Relaxed structures from a DFT study of Os on Rh's site at the 1/2⟨110⟩ edge dislocation in Rh (Fm-3m)

They can include metastable forms and reference structures, such as a clean host or a free molecule. Learned potentials proposed many of the starting structures, and made any amorphous part.

The defect in the dipole's cell (OsRh743), relaxed in PBEsol with the first 506 atoms held:
744
Lattice="41.6992 0 0 0.0692 26.1953 2.3156 0 0 9.2623" pbc="T T T"
Rh 16.78 1.034 0.742
Rh 36.153 1.019 0.745
Rh 14 1.176 0.719
Rh 38.925 1.153 0.724
Rh 0.006 1.285 0.7
Rh 11.214 1.309 0.691
Rh 2.791 1.379 0.671
Rh 5.601 1.407 0.656
Rh 8.422 1.389 0.664
Rh 22.491 7.32 0.716
Rh 25.157 7.276 0.715
Rh 27.825 7.275 0.715
Rh 30.493 7.317 0.715
Rh 19.832 7.403 0.717
Rh 33.156 7.396 0.716
Rh 17.188 7.516 0.725
Rh 35.806 7.503 0.72
Rh 38.43 7.634 0.739
Rh 14.578 7.658 0.751
Rh 12.017 7.824 0.811
Rh 41.007 7.792 0.788
Rh 1.848 7.905 0.868
Rh 4.384 7.889 0.949
Rh 9.481 7.899 0.9
Rh 6.939 7.875 0.963
Rh 7.033 3.547 1.344
Rh 12.718 3.399 1.441
Rh 1.308 3.503 1.411
Rh 9.903 3.521 1.391
Rh 4.162 3.551 1.354
Rh 18.252 3.119 1.499
Rh 34.696 3.109 1.502
Rh 37.447 3.234 1.481
Rh 15.493 3.253 1.474
Rh 40.213 3.371 1.452
Rh 21.224 9.548 1.485
Rh 23.859 9.484 1.477
Rh 26.498 9.463 1.474
Rh 29.138 9.481 1.477
Rh 31.776 9.541 1.483
Rh 18.597 9.649 1.496
Rh 34.407 9.638 1.492
Rh 15.987 9.783 1.515
Rh 37.022 9.764 1.509
Rh 13.395 9.936 1.548
Rh 39.62 9.91 1.537
Rh 16.181 16.405 1.539
Rh 36.844 16.389 1.54
Rh 0.509 10.043 1.577
Rh 3.093 10.103 1.615
Rh 5.663 10.103 1.632
Rh 8.229 10.099 1.623
Rh 10.809 10.058 1.59
Rh 13.569 16.535 1.557
Rh 39.457 16.518 1.558
Rh 0.388 16.619 1.567
Rh 10.941 16.633 1.568
Rh 3.026 16.684 1.574
Rh 5.665 16.708 1.577
Rh 8.304 16.691 1.575
Rh 5.607 5.671 1.94
Rh 2.731 5.662 2.002
Rh 8.459 5.662 1.965
Rh 11.401 5.601 2.108
Rh 16.992 5.339 2.244
Rh 35.967 5.327 2.25
Rh 14.24 5.472 2.208
Rh 38.702 5.452 2.223
Rh 41.498 5.583 2.156
Rh 7.062 25.436 2.25
Rh 22.426 5.138 2.272
Rh 25.132 5.09 2.277
Rh 27.836 5.09 2.277
Rh 30.541 5.136 2.273
Rh 19.714 5.225 2.262
Rh 33.25 5.219 2.264
Rh 19.958 11.789 2.258
Rh 33.052 11.78 2.257
Rh 17.351 11.916 2.278
Rh 35.662 11.901 2.276
Rh 38.263 12.043 2.299
Rh 14.754 12.065 2.305
Rh 12.157 12.201 2.336
Rh 40.862 12.181 2.328
Rh 14.976 18.669 2.328
Rh 38.056 18.652 2.33
Rh 1.667 18.846 2.336
Rh 12.33 18.779 2.334
Rh 40.704 18.763 2.335
Rh 4.334 18.893 2.336
Rh 7.002 18.897 2.336
Rh 9.669 18.858 2.336
Rh 37.693 25.135 2.309
Rh 15.367 25.154 2.306
Rh 12.598 25.284 2.283
Rh 40.458 25.262 2.287
Rh 1.52 25.368 2.266
Rh 4.286 25.429 2.251
Rh 9.834 25.385 2.261
Rh 1.765 12.274 2.36
Rh 4.365 12.309 2.383
Rh 6.959 12.308 2.386
Rh 9.555 12.281 2.368
Rh 15.391 1.105 3.046
Rh 37.538 1.086 3.05
Rh 12.607 1.247 3.021
Rh 40.314 1.221 3.028
Rh 1.398 1.339 3
Rh 4.191 1.401 2.976
Rh 7.014 1.404 2.972
Rh 9.82 1.358 2.991
Rh 23.824 7.293 3.031
Rh 26.491 7.27 3.03
Rh 29.16 7.291 3.031
Rh 21.16 7.357 3.032
Rh 31.826 7.352 3.031
Rh 34.484 7.447 3.033
Rh 18.507 7.456 3.035
Rh 15.878 7.583 3.05
Rh 37.122 7.566 3.042
Rh 13.291 7.742 3.093
Rh 39.725 7.71 3.074
Rh 0.58 7.864 3.14
Rh 16.117 14.2 3.079
Rh 36.904 14.182 3.078
Rh 13.514 14.338 3.102
Rh 39.507 14.319 3.099
Rh 0.423 14.427 3.116
Rh 10.9 14.44 3.12
Rh 3.044 14.491 3.131
Rh 5.663 14.512 3.139
Rh 8.281 14.496 3.134
Rh 13.798 20.905 3.111
Rh 39.245 20.887 3.111
Rh 0.26 20.987 3.099
Rh 11.084 21.003 3.098
Rh 2.967 21.057 3.092
Rh 5.671 21.086 3.089
Rh 8.376 21.067 3.091
Rh 3.115 7.908 3.229
Rh 10.748 7.88 3.169
Rh 5.66 7.875 3.282
Rh 8.213 7.888 3.255
Rh 2.727 3.541 3.696
Rh 5.598 3.55 3.658
Rh 8.47 3.543 3.677
Rh 11.318 3.47 3.736
Rh 19.627 3.06 3.824
Rh 33.324 3.054 3.827
Rh 16.875 3.184 3.803
Rh 36.07 3.17 3.808
Rh 14.108 3.325 3.774
Rh 38.828 3.302 3.783
Rh 41.604 3.441 3.75
Rh 22.541 9.511 3.796
Rh 25.179 9.468 3.791
Rh 27.818 9.467 3.79
Rh 30.457 9.506 3.795
Rh 19.909 9.594 3.805
Rh 33.093 9.586 3.803
Rh 17.29 9.713 3.82
Rh 35.717 9.698 3.815
Rh 38.323 9.835 3.837
Rh 14.689 9.859 3.846
Rh 1.567 23.199 3.843
Rh 9.782 23.215 3.841
Rh 4.304 23.256 3.836
Rh 7.043 23.263 3.835
Rh 12.102 10.006 3.884
Rh 40.914 9.983 3.872
Rh 1.802 10.084 3.913
Rh 4.38 10.106 3.942
Rh 6.945 10.101 3.946
Rh 9.517 10.087 3.924
Rh 14.877 16.474 3.865
Rh 38.149 16.457 3.866
Rh 12.256 16.589 3.879
Rh 40.77 16.573 3.879
Rh 1.706 16.656 3.886
Rh 4.346 16.701 3.892
Rh 6.985 16.704 3.892
Rh 9.623 16.667 3.887
Rh 15.274 23.003 3.876
Rh 37.778 22.985 3.877
Rh 12.524 23.124 3.856
Rh 40.526 23.104 3.858
Rh 9.921 5.642 4.338
Rh 4.181 5.672 4.271
Rh 7.027 5.668 4.258
Rh 1.252 5.631 4.398
Rh 15.623 5.404 4.545
Rh 12.839 5.542 4.488
Rh 40.089 5.519 4.515
Rh 23.779 5.109 4.591
Rh 26.484 5.084 4.593
Rh 29.188 5.107 4.591
Rh 21.071 5.178 4.583
Rh 31.895 5.173 4.585
Rh 18.355 5.279 4.57
Rh 34.607 5.27 4.573
Rh 37.33 5.388 4.554
Rh 18.653 11.848 4.583
Rh 34.359 11.836 4.581
Rh 16.052 11.989 4.606
Rh 36.964 11.971 4.602
Rh 13.456 12.138 4.636
Rh 39.562 12.115 4.629
Rh 13.655 18.728 4.648
Rh 39.378 18.711 4.65
Rh 16.755 25.083 4.633
Rh 36.308 25.068 4.635
Rh 13.981 25.221 4.61
Rh 39.076 25.2 4.614
Rh 0.14 25.319 4.592
Rh 11.216 25.34 4.587
Rh 2.901 25.405 4.573
Rh 5.673 25.44 4.565
Rh 8.449 25.417 4.569
Rh 0.464 12.235 4.659
Rh 10.856 12.248 4.668
Rh 3.066 12.298 4.689
Rh 5.662 12.311 4.703
Rh 8.256 12.3 4.695
Rh 0.334 18.808 4.651
Rh 11.001 18.823 4.651
Rh 3 18.874 4.652
Rh 5.669 18.9 4.652
Rh 8.336 18.883 4.652
Rh 0.006 1.285 5.331
Rh 11.214 1.309 5.322
Rh 2.791 1.379 5.302
Rh 5.601 1.407 5.287
Rh 8.422 1.389 5.295
Rh 22.491 7.32 5.347
Rh 25.157 7.276 5.346
Rh 27.825 7.275 5.346
Rh 30.493 7.317 5.347
Rh 19.832 7.403 5.348
Rh 33.156 7.396 5.347
Rh 16.78 1.034 5.373
Rh 36.153 1.019 5.376
Rh 14 1.176 5.35
Rh 38.925 1.153 5.355
Rh 17.188 7.516 5.356
Rh 35.806 7.503 5.351
Rh 38.43 7.634 5.37
Rh 14.578 7.658 5.382
Rh 12.017 7.824 5.443
Rh 41.007 7.792 5.419
Rh 17.415 14.124 5.381
Rh 35.604 14.11 5.38
Rh 14.817 14.272 5.407
Rh 38.204 14.253 5.405
Rh 12.208 14.394 5.427
Rh 40.813 14.378 5.423
Rh 1.733 14.465 5.44
Rh 9.59 14.474 5.443
Rh 15.16 20.847 5.436
Rh 37.885 20.829 5.435
Rh 40.603 20.94 5.42
Rh 1.614 21.026 5.41
Rh 9.729 21.04 5.409
Rh 12.44 20.958 5.419
Rh 4.32 21.077 5.406
Rh 7.023 21.083 5.405
Rh 1.848 7.905 5.5
Rh 9.481 7.899 5.531
Rh 4.354 14.506 5.452
Rh 6.972 14.509 5.454
Rh 4.384 7.889 5.58
Rh 6.939 7.875 5.594
Rh 1.308 3.503 6.042
Rh 7.033 3.547 5.975
Rh 9.903 3.521 6.022
Rh 4.162 3.551 5.985
Rh 18.252 3.119 6.13
Rh 34.696 3.109 6.133
Rh 37.447 3.234 6.112
Rh 15.493 3.252 6.105
Rh 12.718 3.399 6.072
Rh 40.213 3.371 6.083
Rh 21.224 9.548 6.116
Rh 23.859 9.484 6.108
Rh 26.498 9.463 6.105
Rh 29.138 9.481 6.108
Rh 31.776 9.541 6.114
Rh 18.597 9.649 6.127
Rh 34.407 9.638 6.123
Rh 15.987 9.783 6.147
Rh 37.022 9.764 6.14
Rh 5.673 23.266 6.15
Rh 13.395 9.936 6.179
Rh 39.62 9.91 6.169
Rh 0.509 10.043 6.208
Rh 3.093 10.103 6.246
Rh 10.809 10.058 6.221
Rh 16.181 16.405 6.17
Rh 36.844 16.389 6.171
Rh 13.569 16.535 6.188
Rh 39.457 16.518 6.189
Rh 0.388 16.619 6.198
Rh 10.941 16.633 6.199
Rh 3.026 16.684 6.205
Rh 5.665 16.708 6.208
Rh 8.304 16.691 6.206
Rh 39.153 23.047 6.183
Rh 13.897 23.066 6.181
Rh 0.198 23.155 6.166
Rh 2.935 23.233 6.154
Rh 8.413 23.245 6.153
Rh 11.152 23.174 6.163
Rh 5.663 10.103 6.263
Rh 8.229 10.099 6.254
Rh 2.731 5.662 6.633
Rh 5.607 5.671 6.571
Rh 8.459 5.662 6.597
Rh 11.401 5.601 6.739
Rh 14.24 5.472 6.839
Rh 41.498 5.583 6.787
Rh 22.426 5.138 6.903
Rh 25.132 5.09 6.908
Rh 27.836 5.09 6.908
Rh 30.541 5.136 6.904
Rh 19.714 5.225 6.893
Rh 33.25 5.219 6.895
Rh 16.992 5.339 6.875
Rh 35.967 5.327 6.881
Rh 38.702 5.452 6.854
Rh 19.958 11.789 6.889
Rh 33.052 11.78 6.888
Rh 17.351 11.916 6.909
Rh 35.662 11.901 6.907
Rh 38.263 12.043 6.93
Rh 14.754 12.065 6.936
Rh 37.693 25.135 6.94
Rh 15.367 25.154 6.937
Rh 12.598 25.284 6.914
Rh 40.458 25.262 6.919
Rh 1.52 25.368 6.897
Rh 4.286 25.429 6.883
Rh 7.062 25.436 6.881
Rh 9.834 25.385 6.892
Rh 12.157 12.201 6.967
Rh 40.862 12.181 6.959
Rh 1.765 12.274 6.991
Rh 4.365 12.309 7.014
Rh 6.959 12.308 7.017
Rh 9.555 12.281 6.999
Rh 14.976 18.669 6.959
Rh 38.056 18.652 6.961
Rh 1.667 18.846 6.967
Rh 12.33 18.779 6.965
Rh 40.704 18.763 6.967
Rh 4.334 18.893 6.967
Rh 7.002 18.897 6.967
Rh 9.669 18.858 6.967
Rh 1.398 1.339 7.631
Rh 4.191 1.401 7.607
Rh 7.014 1.404 7.603
Rh 9.82 1.358 7.622
Rh 15.391 1.105 7.677
Rh 37.538 1.086 7.681
Rh 12.607 1.247 7.652
Rh 40.314 1.221 7.659
Rh 23.824 7.293 7.662
Rh 26.491 7.27 7.661
Rh 29.16 7.291 7.662
Rh 21.16 7.357 7.663
Rh 31.826 7.352 7.662
Rh 34.484 7.447 7.663
Rh 18.507 7.456 7.666
Rh 15.878 7.583 7.681
Rh 37.122 7.566 7.673
Rh 13.291 7.742 7.723
Rh 39.725 7.71 7.705
Rh 16.117 14.2 7.711
Rh 36.904 14.182 7.709
Rh 13.514 14.338 7.733
Rh 39.507 14.319 7.73
Rh 0.423 14.427 7.747
Rh 13.798 20.905 7.742
Rh 39.245 20.887 7.742
Rh 0.26 20.987 7.73
Rh 11.084 21.003 7.729
Rh 2.967 21.057 7.723
Rh 5.671 21.086 7.721
Rh 8.376 21.067 7.722
Rh 0.58 7.864 7.771
Rh 10.748 7.88 7.8
Rh 10.9 14.44 7.751
Rh 3.044 14.491 7.762
Rh 5.663 14.512 7.77
Rh 8.281 14.496 7.765
Rh 3.115 7.909 7.86
Rh 5.66 7.875 7.913
Rh 8.213 7.888 7.885
Rh 2.727 3.541 8.327
Rh 5.598 3.55 8.288
Rh 8.47 3.543 8.308
Rh 16.874 3.183 8.434
Rh 36.07 3.17 8.439
Rh 14.108 3.325 8.405
Rh 38.828 3.302 8.414
Rh 41.604 3.441 8.381
Rh 11.318 3.469 8.366
Rh 22.541 9.511 8.427
Rh 25.179 9.468 8.421
Rh 27.818 9.467 8.421
Rh 30.457 9.506 8.426
Rh 19.909 9.594 8.436
Rh 33.093 9.586 8.434
Rh 35.717 9.698 8.446
Rh 19.627 3.06 8.455
Rh 33.324 3.054 8.457
Rh 17.29 9.713 8.451
Rh 38.323 9.835 8.468
Rh 14.689 9.859 8.477
Rh 12.102 10.006 8.515
Rh 40.914 9.983 8.503
Rh 1.802 10.084 8.544
Rh 14.877 16.474 8.496
Rh 38.149 16.457 8.497
Rh 12.256 16.589 8.51
Rh 40.77 16.573 8.51
Rh 1.706 16.656 8.517
Rh 4.346 16.701 8.523
Rh 6.985 16.704 8.523
Rh 9.623 16.667 8.518
Rh 15.274 23.003 8.507
Rh 37.778 22.985 8.508
Rh 12.524 23.124 8.487
Rh 40.526 23.104 8.489
Rh 1.567 23.199 8.474
Rh 9.782 23.215 8.472
Rh 4.304 23.256 8.467
Rh 7.043 23.263 8.466
Rh 4.38 10.106 8.573
Rh 6.945 10.101 8.577
Rh 9.517 10.087 8.555
Rh 4.181 5.672 8.902
Rh 7.027 5.668 8.889
Rh 1.251 5.631 9.029
Rh 9.921 5.642 8.969
Rh 12.839 5.542 9.119
Rh 40.089 5.519 9.145
Rh 23.779 5.109 9.221
Rh 26.484 5.084 9.224
Rh 29.188 5.107 9.222
Rh 21.071 5.178 9.214
Rh 31.895 5.173 9.216
Rh 18.355 5.279 9.201
Rh 34.607 5.27 9.204
Rh 15.623 5.404 9.176
Rh 37.33 5.388 9.185
Rh 18.653 11.848 9.214
Rh 34.359 11.836 9.212
Rh 16.052 11.989 9.237
Rh 36.964 11.971 9.233
Rh 13.981 25.221 9.241
Rh 39.076 25.2 9.245
Rh 0.14 25.319 9.223
Rh 11.216 25.34 9.218
Rh 2.901 25.405 9.204
Rh 5.673 25.44 9.196
Rh 8.449 25.417 9.2
Rh 13.456 12.138 9.266
Rh 39.562 12.115 9.259
Rh 0.464 12.235 9.29
Rh 10.856 12.248 9.299
Rh 3.066 12.298 9.32
Rh 5.662 12.311 9.334
Rh 8.256 12.3 9.326
Rh 13.655 18.728 9.279
Rh 39.378 18.711 9.28
Rh 0.334 18.808 9.282
Rh 11.001 18.823 9.282
Rh 3 18.874 9.282
Rh 5.669 18.9 9.283
Rh 8.336 18.883 9.282
Rh 16.755 25.083 9.264
Rh 36.308 25.068 9.266
Rh 17.415 14.124 10.012
Rh 35.604 14.11 10.011
Rh 14.817 14.272 10.038
Rh 38.204 14.253 10.035
Rh 1.614 21.026 10.041
Rh 9.729 21.04 10.04
Rh 12.44 20.958 10.05
Rh 4.32 21.078 10.036
Rh 7.023 21.083 10.036
Rh 12.208 14.394 10.057
Rh 40.813 14.378 10.054
Rh 1.733 14.465 10.071
Rh 4.354 14.506 10.083
Rh 6.972 14.509 10.085
Rh 9.59 14.474 10.074
Rh 15.16 20.847 10.066
Rh 37.885 20.829 10.066
Rh 40.603 20.94 10.051
Rh 39.153 23.047 10.813
Rh 13.897 23.066 10.812
Rh 0.198 23.155 10.796
Rh 2.935 23.233 10.785
Rh 8.413 23.245 10.784
Rh 11.152 23.174 10.794
Rh 5.673 23.266 10.781
Rh 25.082 0.741 0.802
Rh 27.863 0.74 0.802
Rh 22.311 0.798 0.791
Rh 30.631 0.794 0.791
Rh 19.549 0.9 0.766
Rh 33.39 0.892 0.767
Rh 23.946 16.078 1.428
Rh 26.51 16.075 1.42
Rh 29.076 16.07 1.429
Rh 23.738 2.933 1.53
Rh 26.478 2.903 1.535
Rh 29.217 2.932 1.531
Rh 21 3.006 1.517
Rh 31.952 3.001 1.519
Rh 21.362 16.123 1.465
Rh 31.661 16.114 1.467
Rh 34.249 16.242 1.508
Rh 18.775 16.252 1.506
Rh 25.236 18.328 2.075
Rh 27.792 18.322 2.078
Rh 22.576 11.704 2.24
Rh 25.195 11.666 2.228
Rh 27.812 11.664 2.228
Rh 30.432 11.698 2.24
Rh 22.692 18.27 2.156
Rh 30.333 18.259 2.164
Rh 20.157 18.364 2.246
Rh 32.869 18.358 2.252
Rh 17.591 18.531 2.304
Rh 35.439 18.518 2.307
Rh 18.146 25.012 2.33
Rh 34.92 25 2.331
Rh 23.712 24.795 2.388
Rh 26.539 24.777 2.407
Rh 29.362 24.791 2.387
Rh 20.933 24.872 2.357
Rh 32.137 24.867 2.356
Rh 21.313 13.933 3.017
Rh 23.913 13.877 2.988
Rh 26.507 13.864 2.978
Rh 29.102 13.871 2.989
Rh 31.704 13.924 3.018
Rh 18.713 14.05 3.05
Rh 34.306 14.039 3.049
Rh 26.473 0.734 3.118
Rh 20.931 0.843 3.095
Rh 23.696 0.762 3.115
Rh 29.248 0.76 3.115
Rh 32.01 0.838 3.096
Rh 18.166 0.965 3.07
Rh 34.77 0.954 3.072
Rh 16.527 20.783 3.133
Rh 36.52 20.767 3.131
Rh 19.304 20.645 3.186
Rh 33.751 20.635 3.179
Rh 22.205 20.535 3.317
Rh 30.868 20.527 3.301
Rh 25.139 20.517 3.417
Rh 27.922 20.513 3.415
Rh 25.228 16.074 3.736
Rh 27.793 16.07 3.736
Rh 25.108 2.912 3.848
Rh 27.848 2.912 3.849
Rh 22.368 2.965 3.842
Rh 30.586 2.962 3.842
Rh 22.655 16.09 3.759
Rh 30.368 16.082 3.761
Rh 20.069 16.18 3.801
Rh 32.955 16.171 3.804
Rh 17.48 16.331 3.84
Rh 35.545 16.317 3.841
Rh 20.83 22.715 3.942
Rh 32.233 22.71 3.939
Rh 18.04 22.863 3.904
Rh 35.017 22.851 3.904
Rh 23.665 22.63 4.001
Rh 29.406 22.624 3.996
Rh 26.536 22.643 4.055
Rh 23.962 18.291 4.423
Rh 26.514 18.291 4.395
Rh 29.064 18.279 4.429
Rh 23.885 11.679 4.548
Rh 26.503 11.659 4.542
Rh 29.122 11.675 4.549
Rh 21.427 18.3 4.519
Rh 31.598 18.292 4.527
Rh 21.267 11.741 4.564
Rh 31.743 11.733 4.564
Rh 18.881 18.449 4.595
Rh 34.147 18.44 4.6
Rh 16.289 18.605 4.635
Rh 36.743 18.589 4.637
Rh 22.325 24.823 4.691
Rh 25.118 24.774 4.712
Rh 27.958 24.771 4.712
Rh 30.746 24.819 4.689
Rh 19.54 24.939 4.658
Rh 33.529 24.932 4.658
Rh 22.613 13.898 5.315
Rh 25.211 13.864 5.296
Rh 27.804 13.861 5.297
Rh 30.403 13.891 5.317
Rh 20.012 13.984 5.349
Rh 33.006 13.974 5.349
Rh 25.084 0.739 5.435
Rh 27.861 0.738 5.434
Rh 22.314 0.795 5.421
Rh 30.629 0.792 5.421
Rh 19.549 0.901 5.398
Rh 33.389 0.893 5.399
Rh 32.325 20.573 5.546
Rh 17.907 20.715 5.468
Rh 35.144 20.702 5.465
Rh 20.739 20.582 5.559
Rh 23.663 20.512 5.711
Rh 26.53 20.501 5.745
Rh 29.405 20.505 5.702
Rh 26.51 16.068 6.05
Rh 20.998 3.008 6.149
Rh 21.361 16.123 6.095
Rh 23.942 16.076 6.059
Rh 29.079 16.069 6.061
Rh 31.662 16.114 6.097
Rh 34.249 16.242 6.139
Rh 18.775 16.253 6.137
Rh 23.738 2.932 6.161
Rh 26.478 2.905 6.165
Rh 29.217 2.931 6.162
Rh 31.954 3.003 6.151
Rh 19.429 22.788 6.237
Rh 33.63 22.78 6.235
Rh 16.655 22.935 6.204
Rh 36.399 22.92 6.205
Rh 25.101 22.623 6.345
Rh 27.971 22.618 6.343
Rh 22.239 22.659 6.289
Rh 30.828 22.654 6.284
Rh 25.233 18.294 6.71
Rh 27.794 18.287 6.714
Rh 22.693 18.275 6.788
Rh 30.332 18.264 6.796
Rh 22.576 11.705 6.872
Rh 25.195 11.665 6.859
Rh 27.812 11.663 6.859
Rh 30.432 11.699 6.872
Rh 20.157 18.364 6.877
Rh 32.869 18.357 6.883
Rh 17.592 18.532 6.935
Rh 35.438 18.519 6.939
Rh 23.724 24.787 7.022
Rh 26.539 24.772 7.024
Rh 29.35 24.783 7.021
Rh 20.931 24.876 6.99
Rh 32.139 24.87 6.989
Rh 18.147 25.011 6.96
Rh 34.919 25 6.961
Rh 21.312 13.933 7.647
Rh 23.912 13.875 7.619
Rh 26.507 13.862 7.61
Rh 29.103 13.869 7.62
Rh 31.705 13.924 7.648
Rh 20.932 0.843 7.725
Rh 23.698 0.76 7.744
Rh 29.246 0.758 7.744
Rh 32.009 0.837 7.726
Rh 18.166 0.965 7.701
Rh 34.77 0.954 7.703
Rh 18.713 14.05 7.681
Rh 34.306 14.038 7.681
Rh 26.473 0.732 7.751
Rh 19.304 20.644 7.813
Rh 33.751 20.634 7.807
Rh 16.527 20.783 7.764
Rh 36.52 20.767 7.762
Rh 22.211 20.534 7.97
Rh 30.86 20.526 7.955
Rh 25.126 20.498 8.063
Rh 27.935 20.492 8.061
Rh 22.653 16.087 8.391
Rh 25.229 16.07 8.369
Rh 27.792 16.066 8.369
Rh 30.369 16.078 8.393
Rh 20.068 16.179 8.433
Rh 32.956 16.17 8.435
Rh 25.108 2.912 8.479
Rh 27.848 2.911 8.48
Rh 22.369 2.965 8.471
Rh 30.585 2.963 8.472
Rh 17.48 16.331 8.471
Rh 35.546 16.317 8.472
Rh 18.039 22.863 8.535
Rh 35.017 22.851 8.534
Rh 23.663 22.631 8.635
Rh 29.407 22.624 8.63
Rh 20.828 22.715 8.575
Rh 32.234 22.71 8.573
Rh 26.536 22.608 8.682
Rh 26.514 18.332 9.01
Rh 23.956 18.27 9.057
Rh 29.07 18.258 9.063
Rh 21.267 11.742 9.196
Rh 23.886 11.68 9.18
Rh 26.503 11.659 9.173
Rh 29.121 11.676 9.18
Rh 31.743 11.734 9.195
Rh 21.425 18.3 9.152
Rh 31.6 18.292 9.159
Rh 18.88 18.449 9.227
Rh 34.148 18.44 9.231
Rh 16.288 18.604 9.266
Rh 36.744 18.589 9.268
Rh 22.326 24.822 9.322
Rh 25.127 24.77 9.344
Rh 27.949 24.767 9.343
Rh 30.745 24.818 9.321
Rh 19.539 24.94 9.29
Rh 33.53 24.932 9.29
Rh 22.613 13.896 9.948
Rh 25.211 13.868 9.927
Rh 27.803 13.865 9.928
Rh 30.403 13.889 9.949
Rh 20.012 13.984 9.98
Rh 33.006 13.974 9.981
Rh 17.903 20.715 10.099
Rh 35.148 20.702 10.095
Rh 20.716 20.579 10.184
Rh 32.347 20.57 10.171
Rh 23.725 20.505 10.348
Rh 29.34 20.497 10.341
Os 26.529 20.501 10.376
Rh 16.655 22.936 10.836
Rh 36.399 22.92 10.836
Rh 22.243 22.65 10.916
Rh 30.823 22.645 10.911
Rh 19.426 22.789 10.868
Rh 33.633 22.781 10.867
Rh 25.138 22.617 10.973
Rh 27.933 22.612 10.971
